Relaxed structures: CoSn3 with Pt on 4 of 8 Co sites and In on 10 of 24 Sn sites

The cell and atoms relaxed within their starting symmetry. The learned potential PET-MAD chose the sites of any additives.

The crystal (Co4In10Pt4Sn14), relaxed in r2SCAN:
32
Lattice="6.4068 0.0002 0.003 0.0002 6.4066 0.0047 -3.1955 -3.1908 17.4642" pbc="T T T"
Sn 2.233 0.958 0.018
In 4.234 5.399 0.025
Co 0.029 0.025 1.224
Pt 3.189 3.184 1.471
Sn 4.732 1.393 2.901
In 1.383 1.705 2.94
In 4.976 4.719 2.939
Sn 1.659 5.005 2.896
In 5.022 1.494 5.804
Sn 1.667 1.83 5.84
In 1.382 4.937 5.8
Sn 4.757 4.628 5.85
Pt 3.178 0.024 7.267
Co 0.032 3.179 7.513
In -1.004 -1.018 8.745
Sn 4.218 2.216 8.718
Sn 2.193 4.208 8.721
Sn 0.961 0.983 8.758
Co 0.031 3.182 9.961
Pt 3.186 0.031 10.203
Sn 1.398 -1.518 11.63
Sn -1.398 1.554 11.627
In -1.683 -1.767 11.65
In 1.708 1.826 11.69
In 1.498 -1.814 14.531
In -1.467 1.825 14.533
Sn -1.803 -1.533 14.559
Sn 1.806 1.557 14.591
Pt -0.006 -0.021 16
Co 3.251 3.246 16.248
Sn -2.195 1.023 17.448
Sn 2.22 -1.001 17.452
